Relaxed structures from a DFT study of interstitial H at the Si core of the Frank partial of vacancy type in SiC (P63mc)

They can include metastable forms and reference structures, such as a clean host or a free molecule. Learned potentials proposed many of the starting structures, and made any amorphous part.

The defect in the perfect supercell (C384HSi384, charge +1), relaxed in r2SCAN:
769
Lattice="15.992 -20.1532 0 15.992 20.1532 0 0 0 12.3107" pbc="T T T"
Si 17.841 -17.567 0.016
C 17.782 -15.708 0
C 21.324 -13.225 -0.001
Si 19.55 -12.589 -0.001
C 8.885 -10.702 0
C 19.547 -10.698 -0.001
Si 10.661 -10.077 -0.001
Si 21.324 -10.075 -0.001
C 10.661 -8.189 0
C 15.992 -8.188 -0.001
C 21.323 -8.188 0
Si 7.108 -7.559 0
Si 12.438 -7.557 0
Si 17.769 -7.556 -0.001
Si 23.1 -7.558 0
C 7.108 -5.664 0.001
C 12.438 -5.663 0
C 17.769 -5.662 0
C 23.099 -5.663 0.001
Si 5.333 -5.043 0.002
Si 10.662 -5.04 0
Si 15.992 -5.038 0
Si 21.322 -5.039 0
Si 26.651 -5.043 0.001
C 5.331 -3.152 0.002
C 10.661 -3.151 0.001
C 15.992 -3.15 0
C 21.322 -3.151 0
C 26.652 -3.152 0.001
Si 3.558 -2.526 0.004
Si 8.886 -2.52 0.001
Si 14.215 -2.519 0
Si 19.544 -2.519 0
Si 24.872 -2.521 0
C 3.555 -0.627 0.005
C 8.884 -0.625 0.001
C 14.215 -0.625 0
C 19.546 -0.625 0
C 24.875 -0.626 0
C 30.179 -0.643 0.006
Si 5.338 -0.001 0.003
Si 10.663 -0.001 0.001
Si 15.992 -0.001 0
Si 21.321 -0.001 0
Si 26.648 -0.003 0
C 5.332 1.889 0.002
C 10.662 1.887 0.001
C 15.992 1.887 0
C 21.323 1.887 0
Si 7.114 2.52 0.001
Si 12.44 2.518 0
Si 17.769 2.518 0
Si 23.097 2.519 -0.001
C 7.109 4.414 0
C 12.439 4.413 0
C 17.769 4.413 0
C 23.1 4.413 -0.001
Si 5.336 5.042 0
Si 10.663 5.037 0
Si 15.992 5.036 0
Si 21.322 5.037 -0.001
C 10.662 6.925 0
C 15.992 6.925 0
C 21.323 6.925 0
Si 8.886 7.557 0
Si 14.216 7.555 0
Si 19.546 7.556 0
Si 24.875 7.558 -0.001
C 8.885 9.451 0
C 14.215 9.45 0.001
C 19.546 9.451 0.001
Si 10.662 10.074 0
Si 15.992 10.072 0.001
Si 21.323 10.074 0
C 10.661 11.963 0.001
C 15.992 11.962 0.001
C 21.323 11.963 0.001
Si 12.437 12.59 0.001
Si 17.769 12.59 0.001
C 12.437 14.487 0.002
C 17.769 14.488 0.002
Si 15.991 15.101 0.003
C 15.989 17.002 0.006
Si 14.196 17.599 0.003
Si 15.961 19.943 0.053
C 15.114 -15.766 1.52
Si 13.326 -15.12 1.531
Si 18.669 -15.097 1.547
C 13.331 -13.233 1.535
C 18.661 -13.218 1.54
Si 11.55 -12.597 1.537
Si 16.883 -12.591 1.537
C 11.552 -10.704 1.538
C 16.881 -10.7 1.537
C 22.212 -10.7 1.538
Si 7.996 -10.078 1.539
Si 13.327 -10.076 1.538
Si 18.659 -10.074 1.538
C 7.996 -8.19 1.539
C 13.327 -8.189 1.538
C 18.657 -8.188 1.538
C 23.988 -8.189 1.539
Si 9.773 -7.558 1.539
Si 15.103 -7.556 1.538
Si 20.434 -7.557 1.539
Si 25.764 -7.56 1.54
C 9.773 -5.663 1.539
C 15.103 -5.663 1.538
C 20.434 -5.663 1.539
C 25.764 -5.664 1.54
Si 7.997 -5.041 1.54
Si 13.327 -5.039 1.539
Si 18.657 -5.039 1.539
Si 23.986 -5.041 1.54
C 2.669 -3.157 1.543
C 7.996 -3.151 1.54
C 13.326 -3.151 1.539
C 18.657 -3.15 1.539
C 23.987 -3.151 1.54
C 29.313 -3.159 1.545
Si 6.222 -2.521 1.541
Si 11.55 -2.52 1.539
Si 16.88 -2.519 1.539
Si 22.209 -2.52 1.539
Si 27.534 -2.526 1.542
C 6.22 -0.625 1.542
C 11.55 -0.625 1.54
C 16.88 -0.625 1.539
C 22.211 -0.625 1.539
C 27.536 -0.63 1.541
Si 2.679 0 1.542
Si 8 -0.001 1.541
Si 13.327 -0.001 1.539
Si 18.657 -0.001 1.539
Si 23.985 -0.002 1.539
C 2.671 1.891 1.543
C 7.997 1.888 1.54
C 13.327 1.887 1.539
C 18.657 1.887 1.539
C 23.988 1.887 1.538
C 29.324 1.876 1.528
Si 4.458 2.524 1.544
Si 9.776 2.519 1.54
Si 15.104 2.518 1.539
Si 20.433 2.518 1.538
Si 25.761 2.519 1.538
C 4.446 4.417 1.54
C 9.774 4.413 1.539
C 15.104 4.413 1.539
C 20.434 4.413 1.538
C 25.765 4.413 1.536
Si 7.999 5.038 1.539
Si 13.328 5.036 1.539
Si 18.657 5.036 1.539
Si 23.986 5.037 1.538
C 7.997 6.926 1.539
C 13.327 6.925 1.539
C 18.658 6.925 1.539
C 23.989 6.925 1.538
Si 6.222 7.559 1.539
Si 11.551 7.556 1.539
Si 16.881 7.555 1.539
Si 22.211 7.556 1.538
C 11.55 9.451 1.539
C 16.881 9.45 1.54
C 22.212 9.451 1.539
Si 7.997 10.076 1.539
Si 13.327 10.072 1.54
Si 18.658 10.072 1.54
C 13.326 11.962 1.54
C 18.658 11.963 1.54
Si 15.103 12.589 1.541
Si 20.436 12.591 1.54
C 15.102 14.487 1.542
C 20.436 14.488 1.54
Si 13.323 15.102 1.543
Si 18.661 15.104 1.542
Si 15.092 -17.655 1.558
C 0.897 -0.643 1.567
Si 29.302 -0.012 1.554
Si 16.888 17.6 1.557
C 15.999 -18.277 3.068
Si 17.778 -17.63 3.083
C 17.773 -15.739 3.076
Si 15.998 -15.119 3.072
C 10.663 -13.229 3.075
C 15.992 -13.233 3.071
C 21.324 -13.225 3.078
Si 14.216 -12.596 3.075
Si 19.55 -12.589 3.079
C 8.885 -10.702 3.077
C 14.216 -10.703 3.075
C 19.547 -10.698 3.078
Si 10.662 -10.078 3.077
Si 15.992 -10.075 3.076
Si 21.324 -10.075 3.078
C 10.662 -8.19 3.077
C 15.992 -8.189 3.077
C 21.323 -8.188 3.078
Si 7.108 -7.559 3.078
Si 12.438 -7.557 3.077
Si 17.769 -7.556 3.077
Si 23.099 -7.558 3.078
C 7.108 -5.664 3.079
C 12.438 -5.663 3.078
C 17.768 -5.663 3.078
C 23.099 -5.663 3.078
Si 5.332 -5.042 3.08
Si 10.662 -5.04 3.078
Si 15.992 -5.038 3.077
Si 21.322 -5.039 3.078
Si 26.651 -5.044 3.08
C 5.331 -3.151 3.08
C 10.661 -3.151 3.078
C 15.992 -3.15 3.078
C 21.322 -3.151 3.078
C 26.651 -3.153 3.08
Si 3.558 -2.523 3.083
Si 8.886 -2.52 3.079
Si 14.215 -2.519 3.078
Si 19.545 -2.519 3.078
Si 24.873 -2.522 3.079
C 3.553 -0.624 3.08
C 8.884 -0.625 3.079
C 14.215 -0.625 3.078
C 19.546 -0.625 3.078
C 24.875 -0.626 3.078
C 30.206 -0.631 3.081
Si 5.335 -0.001 3.081
Si 10.663 -0.001 3.079
Si 15.992 -0.001 3.078
Si 21.321 -0.001 3.078
Si 26.647 -0.004 3.081
C 5.333 1.887 3.081
C 10.662 1.887 3.079
C 15.992 1.887 3.078
C 21.323 1.887 3.077
C 26.656 1.886 3.074
Si 7.113 2.52 3.08
Si 12.44 2.518 3.078
Si 17.769 2.518 3.078
Si 23.098 2.519 3.077
Si 28.428 2.518 3.077
C 7.109 4.414 3.078
C 12.439 4.413 3.078
C 17.769 4.413 3.078
C 23.1 4.413 3.076
C 28.434 4.41 3.071
Si 5.336 5.041 3.08
Si 10.663 5.037 3.078
Si 15.992 5.036 3.078
Si 21.322 5.037 3.077
Si 26.652 5.037 3.074
C 10.662 6.925 3.078
C 15.992 6.925 3.078
C 21.323 6.925 3.077
Si 8.886 7.557 3.078
Si 14.216 7.555 3.078
Si 19.546 7.556 3.078
Si 24.876 7.557 3.076
C 8.885 9.451 3.078
C 14.215 9.45 3.079
C 19.546 9.451 3.078
Si 10.662 10.073 3.078
Si 15.992 10.072 3.079
Si 21.323 10.074 3.078
C 10.661 11.963 3.079
C 15.992 11.962 3.079
C 21.323 11.963 3.079
Si 12.437 12.59 3.08
Si 17.77 12.59 3.08
C 12.436 14.486 3.081
C 17.769 14.487 3.08
Si 15.991 15.102 3.084
C 15.99 16.994 3.087
Si 14.212 17.623 3.084
Si 15.987 20.142 3.1
Si 15.101 -17.634 4.615
C 15.106 -15.743 4.609
Si 13.327 -15.115 4.612
Si 18.662 -15.112 4.618
C 13.328 -13.229 4.613
C 18.659 -13.226 4.615
Si 11.549 -12.596 4.614
Si 16.882 -12.595 4.613
C 11.55 -10.702 4.615
C 16.881 -10.702 4.613
C 22.212 -10.701 4.616
Si 7.996 -10.078 4.616
Si 13.326 -10.077 4.615
Si 18.658 -10.075 4.615
C 7.996 -8.19 4.617
C 13.327 -8.189 4.615
C 18.657 -8.188 4.616
C 23.988 -8.189 4.617
Si 9.773 -7.558 4.616
Si 15.103 -7.556 4.615
Si 20.434 -7.557 4.616
Si 25.764 -7.56 4.617
C 9.773 -5.664 4.617
C 15.103 -5.663 4.616
C 20.434 -5.663 4.617
C 25.764 -5.665 4.618
Si 7.997 -5.041 4.617
Si 13.327 -5.039 4.616
Si 18.657 -5.038 4.616
Si 23.986 -5.041 4.617
C 2.666 -3.152 4.62
C 7.996 -3.151 4.618
C 13.326 -3.151 4.617
C 18.657 -3.15 4.617
C 23.987 -3.151 4.617
C 29.317 -3.154 4.62
Si 6.221 -2.521 4.619
Si 11.55 -2.52 4.617
Si 16.88 -2.519 4.617
Si 22.209 -2.52 4.617
Si 27.538 -2.523 4.619
C 0.889 -0.629 4.625
C 6.218 -0.625 4.619
C 11.55 -0.625 4.617
C 16.88 -0.625 4.617
C 22.21 -0.625 4.617
C 27.54 -0.627 4.617
Si 2.667 -0.002 4.622
Si 7.998 -0.001 4.618
Si 13.327 -0.001 4.617
Si 18.657 -0.001 4.617
Si 23.985 -0.002 4.617
Si 29.313 -0.005 4.621
C 2.666 1.887 4.619
C 7.997 1.887 4.618
C 13.327 1.887 4.617
C 18.657 1.887 4.616
C 23.989 1.887 4.615
C 29.32 1.884 4.612
Si 4.447 2.521 4.619
Si 9.775 2.519 4.618
Si 15.104 2.518 4.617
Si 20.433 2.518 4.616
Si 25.763 2.519 4.614
C 4.444 4.414 4.617
C 9.774 4.413 4.617
C 15.104 4.413 4.617
C 20.434 4.413 4.616
C 25.767 4.412 4.613
Si 7.999 5.038 4.617
Si 13.328 5.036 4.617
Si 18.657 5.036 4.616
Si 23.987 5.037 4.615
C 7.997 6.926 4.617
C 13.327 6.925 4.617
C 18.658 6.925 4.617
C 23.989 6.925 4.615
Si 6.222 7.559 4.617
Si 11.551 7.556 4.617
Si 16.881 7.555 4.617
Si 22.211 7.556 4.616
C 11.55 9.451 4.617
C 16.881 9.45 4.617
C 22.212 9.451 4.617
Si 7.997 10.076 4.617
Si 13.327 10.072 4.617
Si 18.658 10.073 4.617
C 13.326 11.962 4.618
C 18.658 11.963 4.618
Si 15.103 12.59 4.619
Si 20.435 12.593 4.617
C 15.102 14.486 4.62
C 20.434 14.489 4.618
Si 13.325 15.107 4.62
Si 18.659 15.109 4.619
Si 16.882 17.626 4.625
Si 15.994 -15.112 6.149
C 15.994 -18.267 6.151
Si 17.771 -17.631 6.156
C 17.77 -15.739 6.154
C 10.662 -13.228 6.153
C 15.993 -13.227 6.151
C 21.324 -13.226 6.155
Si 14.215 -12.594 6.152
Si 19.548 -12.592 6.154
C 8.885 -10.702 6.155
C 14.215 -10.701 6.153
C 19.546 -10.7 6.154
Si 10.661 -10.077 6.154
Si 15.992 -10.075 6.152
Si 21.324 -10.076 6.155
C 10.661 -8.189 6.155
C 15.992 -8.188 6.154
C 21.323 -8.188 6.155
Si 7.108 -7.559 6.155
Si 12.438 -7.557 6.154
Si 17.769 -7.556 6.155
Si 23.099 -7.558 6.156
C 7.107 -5.664 6.156
C 12.438 -5.663 6.155
C 17.768 -5.662 6.155
C 23.099 -5.663 6.156
Si 5.332 -5.041 6.157
Si 10.662 -5.04 6.155
Si 15.992 -5.038 6.155
Si 21.322 -5.039 6.155
Si 26.651 -5.042 6.157
C 5.33 -3.151 6.157
C 10.661 -3.151 6.156
C 15.992 -3.151 6.155
C 21.322 -3.151 6.155
C 26.652 -3.152 6.157
Si 3.556 -2.522 6.159
Si 8.886 -2.52 6.157
Si 14.215 -2.519 6.155
Si 19.545 -2.519 6.155
Si 24.874 -2.521 6.156
C 3.552 -0.625 6.16
C 8.884 -0.625 6.157
C 14.215 -0.625 6.156
C 19.546 -0.625 6.155
C 24.875 -0.626 6.155
C 30.207 -0.627 6.158
Si 5.332 -0.001 6.158
Si 10.662 -0.001 6.156
Si 15.992 -0.001 6.155
Si 21.321 -0.001 6.155
Si 26.649 -0.002 6.155
C 5.33 1.888 6.157
C 10.662 1.887 6.156
C 15.992 1.887 6.155
C 21.323 1.887 6.155
C 26.653 1.886 6.153
Si 7.11 2.52 6.157
Si 12.44 2.518 6.156
Si 17.769 2.518 6.155
Si 23.098 2.519 6.154
Si 28.427 2.519 6.151
C 7.108 4.414 6.156
C 12.439 4.413 6.156
C 17.769 4.413 6.155
C 23.1 4.413 6.154
C 28.432 4.413 6.151
Si 5.334 5.04 6.155
Si 10.663 5.037 6.156
Si 15.992 5.036 6.155
Si 21.322 5.037 6.154
Si 26.652 5.039 6.152
C 10.662 6.925 6.156
C 15.992 6.925 6.156
C 21.323 6.925 6.155
Si 8.886 7.557 6.155
Si 14.216 7.555 6.156
Si 19.546 7.556 6.155
Si 24.876 7.557 6.154
C 8.885 9.451 6.155
C 14.215 9.45 6.156
C 19.546 9.451 6.156
Si 10.662 10.074 6.156
Si 15.992 10.072 6.156
Si 21.323 10.074 6.155
C 10.661 11.963 6.156
C 15.992 11.962 6.157
C 21.323 11.964 6.156
Si 12.437 12.591 6.157
Si 17.769 12.591 6.157
C 12.437 14.488 6.157
C 17.769 14.489 6.157
Si 15.992 15.108 6.159
C 15.991 17 6.16
Si 14.213 17.629 6.158
Si 15.99 20.15 6.16
Si 15.1 -17.631 7.683
C 15.104 -15.738 7.688
Si 13.325 -15.111 7.688
Si 18.661 -15.11 7.691
C 13.327 -13.226 7.691
C 18.658 -13.224 7.692
Si 11.548 -12.594 7.692
Si 16.883 -12.589 7.688
C 11.55 -10.701 7.693
C 16.881 -10.698 7.691
C 22.212 -10.7 7.694
Si 7.996 -10.078 7.694
Si 13.326 -10.075 7.692
Si 18.658 -10.073 7.692
C 7.996 -8.189 7.694
C 13.327 -8.188 7.693
C 18.657 -8.187 7.693
C 23.988 -8.189 7.694
Si 9.773 -7.558 7.694
Si 15.103 -7.556 7.693
Si 20.434 -7.556 7.694
Si 25.764 -7.56 7.695
C 9.773 -5.663 7.694
C 15.103 -5.663 7.694
C 20.434 -5.662 7.694
C 25.764 -5.664 7.695
Si 7.997 -5.04 7.695
Si 13.327 -5.039 7.694
Si 18.657 -5.038 7.694
Si 23.986 -5.04 7.695
C 2.665 -3.151 7.697
C 7.996 -3.151 7.695
C 13.326 -3.151 7.694
C 18.657 -3.15 7.694
C 23.987 -3.151 7.695
C 29.317 -3.153 7.696
Si 6.221 -2.521 7.696
Si 11.55 -2.52 7.695
Si 16.88 -2.519 7.694
Si 22.209 -2.52 7.694
Si 27.538 -2.522 7.695
C 0.887 -0.625 7.702
C 6.217 -0.625 7.697
C 11.55 -0.625 7.695
C 16.88 -0.625 7.694
C 22.211 -0.625 7.694
C 27.54 -0.626 7.695
Si 2.666 0 7.698
Si 7.998 -0.001 7.696
Si 13.327 -0.001 7.695
Si 18.657 -0.001 7.694
Si 23.985 -0.002 7.694
Si 29.312 -0.002 7.692
C 2.664 1.889 7.698
C 7.996 1.887 7.695
C 13.327 1.887 7.695
C 18.657 1.887 7.694
C 23.987 1.887 7.693
C 29.318 1.888 7.691
Si 4.445 2.522 7.695
Si 9.775 2.519 7.695
Si 15.104 2.518 7.694
Si 20.433 2.518 7.694
Si 25.76 2.519 7.691
C 4.443 4.415 7.694
C 9.774 4.413 7.695
C 15.104 4.413 7.694
C 20.435 4.413 7.693
C 25.765 4.413 7.691
Si 7.999 5.038 7.694
Si 13.328 5.036 7.695
Si 18.657 5.036 7.694
Si 23.986 5.038 7.692
C 7.997 6.926 7.694
C 13.327 6.925 7.695
C 18.658 6.925 7.694
C 23.988 6.926 7.693
Si 6.222 7.559 7.693
Si 11.551 7.556 7.695
Si 16.881 7.555 7.695
Si 22.21 7.557 7.693
C 11.55 9.451 7.695
C 16.881 9.45 7.695
C 22.212 9.451 7.694
Si 7.997 10.076 7.694
Si 13.327 10.072 7.695
Si 18.658 10.073 7.695
C 13.326 11.962 7.695
C 18.658 11.963 7.695
Si 15.103 12.59 7.695
Si 20.435 12.593 7.695
C 15.102 14.487 7.696
C 20.434 14.49 7.696
Si 13.325 15.108 7.695
Si 18.658 15.11 7.696
Si 16.881 17.629 7.696
C 15.987 -18.26 9.236
Si 17.771 -17.622 9.23
C 17.769 -15.732 9.233
Si 15.995 -15.098 9.218
C 10.661 -13.226 9.231
C 15.993 -13.218 9.227
C 21.324 -13.225 9.232
Si 14.214 -12.589 9.228
Si 19.55 -12.589 9.229
C 8.884 -10.701 9.232
C 14.215 -10.698 9.231
C 19.547 -10.698 9.231
Si 10.66 -10.076 9.232
Si 15.992 -10.074 9.23
Si 21.324 -10.075 9.232
C 10.661 -8.188 9.232
C 15.992 -8.187 9.232
C 21.323 -8.188 9.233
Si 7.108 -7.559 9.233
Si 12.438 -7.557 9.232
Si 17.769 -7.556 9.232
Si 23.099 -7.558 9.233
C 7.107 -5.663 9.234
C 12.438 -5.663 9.233
C 17.769 -5.662 9.233
C 23.099 -5.663 9.233
Si 5.332 -5.042 9.234
Si 10.662 -5.039 9.233
Si 15.992 -5.038 9.233
Si 21.322 -5.039 9.233
Si 26.651 -5.043 9.234
C 5.33 -3.151 9.235
C 10.661 -3.151 9.234
C 15.992 -3.151 9.233
C 21.322 -3.151 9.233
C 26.652 -3.152 9.234
Si 3.556 -2.523 9.234
Si 8.886 -2.52 9.234
Si 14.215 -2.519 9.233
Si 19.545 -2.519 9.233
Si 24.873 -2.521 9.233
C 3.55 -0.624 9.239
C 8.884 -0.625 9.234
C 14.215 -0.625 9.233
C 19.546 -0.625 9.233
C 24.875 -0.626 9.233
C 30.203 -0.628 9.234
Si 5.334 -0.001 9.235
Si 10.663 -0.001 9.234
Si 15.992 -0.001 9.233
Si 21.321 -0.001 9.233
Si 26.648 -0.002 9.231
Si 31.971 -0.005 9.228
C 5.331 1.887 9.233
C 10.662 1.887 9.233
C 15.992 1.887 9.233
C 21.323 1.887 9.232
C 26.65 1.887 9.231
Si 7.112 2.52 9.233
Si 12.44 2.518 9.233
Si 17.769 2.518 9.233
Si 23.097 2.519 9.232
Si 28.418 2.523 9.223
C 7.109 4.414 9.233
C 12.439 4.413 9.233
C 17.769 4.413 9.233
C 23.1 4.413 9.232
C 28.428 4.416 9.228
Si 5.336 5.041 9.231
Si 10.663 5.037 9.233
Si 15.992 5.036 9.233
Si 21.322 5.037 9.232
Si 26.648 5.04 9.229
C 10.662 6.925 9.233
C 15.992 6.925 9.233
C 21.323 6.925 9.232
Si 8.886 7.557 9.233
Si 14.216 7.555 9.233
Si 19.546 7.556 9.233
Si 24.874 7.558 9.232
C 8.885 9.451 9.233
C 14.216 9.45 9.234
C 19.546 9.451 9.233
Si 10.662 10.074 9.233
Si 15.992 10.072 9.234
Si 21.323 10.074 9.233
C 10.661 11.963 9.234
C 15.992 11.963 9.234
C 21.323 11.964 9.233
Si 12.437 12.591 9.233
Si 17.769 12.591 9.234
C 12.437 14.487 9.233
C 17.769 14.488 9.235
Si 15.991 15.105 9.234
C 15.99 16.999 9.234
Si 14.211 17.626 9.233
Si 15.054 -17.568 10.717
C 15.097 -15.709 10.759
Si 13.313 -15.097 10.765
Si 18.669 -15.098 10.763
C 13.324 -13.219 10.768
C 18.66 -13.218 10.768
Si 11.545 -12.59 10.769
Si 16.883 -12.588 10.767
C 11.549 -10.699 10.771
C 16.881 -10.698 10.77
C 22.212 -10.7 10.771
Si 7.996 -10.078 10.771
Si 13.326 -10.075 10.77
Si 18.659 -10.073 10.77
C 7.996 -8.189 10.772
C 13.327 -8.188 10.771
C 18.657 -8.187 10.771
C 23.988 -8.189 10.772
Si 9.773 -7.558 10.772
Si 15.103 -7.556 10.771
Si 20.434 -7.556 10.772
Si 25.764 -7.56 10.772
C 9.773 -5.663 10.772
C 15.103 -5.663 10.771
C 20.434 -5.662 10.772
C 25.764 -5.664 10.773
Si 7.997 -5.04 10.773
Si 13.327 -5.039 10.772
Si 18.657 -5.038 10.772
Si 23.986 -5.04 10.772
C 2.667 -3.154 10.775
C 7.996 -3.151 10.773
C 13.326 -3.151 10.772
C 18.657 -3.15 10.772
C 23.987 -3.151 10.772
C 29.314 -3.157 10.771
Si 6.221 -2.521 10.774
Si 11.55 -2.52 10.772
Si 16.88 -2.519 10.772
Si 22.209 -2.52 10.772
Si 27.535 -2.523 10.772
C 0.882 -0.634 10.784
C 6.219 -0.625 10.774
C 11.55 -0.625 10.773
C 16.88 -0.625 10.772
C 22.21 -0.625 10.772
C 27.541 -0.625 10.773
Si 2.679 -0.005 10.78
Si 7.999 -0.001 10.773
Si 13.327 -0.001 10.772
Si 18.657 -0.001 10.772
Si 23.985 -0.002 10.771
Si 29.31 -0.001 10.762
C 2.664 1.894 10.779
C 7.997 1.887 10.772
C 13.327 1.887 10.772
C 18.657 1.887 10.772
C 23.987 1.887 10.771
C 29.313 1.891 10.768
Si 4.454 2.523 10.77
Si 9.776 2.519 10.772
Si 15.104 2.518 10.772
Si 20.433 2.518 10.771
Si 25.76 2.52 10.77
C 4.445 4.416 10.771
C 9.774 4.413 10.772
C 15.104 4.413 10.772
C 20.434 4.413 10.771
C 25.765 4.413 10.769
Si 7.999 5.038 10.772
Si 13.328 5.036 10.772
Si 18.657 5.036 10.772
Si 23.985 5.038 10.77
C 7.997 6.926 10.772
C 13.327 6.925 10.772
C 18.658 6.925 10.772
C 23.988 6.926 10.771
Si 6.222 7.56 10.771
Si 11.551 7.556 10.772
Si 16.881 7.555 10.772
Si 22.21 7.557 10.771
C 11.55 9.451 10.772
C 16.881 9.45 10.773
C 22.212 9.451 10.772
Si 7.997 10.076 10.772
Si 13.327 10.072 10.772
Si 18.658 10.073 10.772
C 13.326 11.963 10.773
C 18.658 11.963 10.773
Si 15.103 12.589 10.773
Si 20.435 12.592 10.773
C 15.103 14.488 10.774
C 20.435 14.489 10.773
Si 13.323 15.103 10.772
Si 18.66 15.105 10.773
Si 16.884 17.606 10.767
H 16.451 -18.927 11.525
C 16.021 -18.212 12.26
Si 15.996 -15.103 12.303
C 10.662 -13.227 12.309
C 15.993 -13.224 12.308
Si 14.214 -12.591 12.308
C 14.216 -10.7 12.309
Si 15.992 -10.074 12.309
C 26.652 1.886 12.309
Si 28.42 2.523 12.305
C 28.43 4.414 12.305
Si 26.648 5.04 12.308
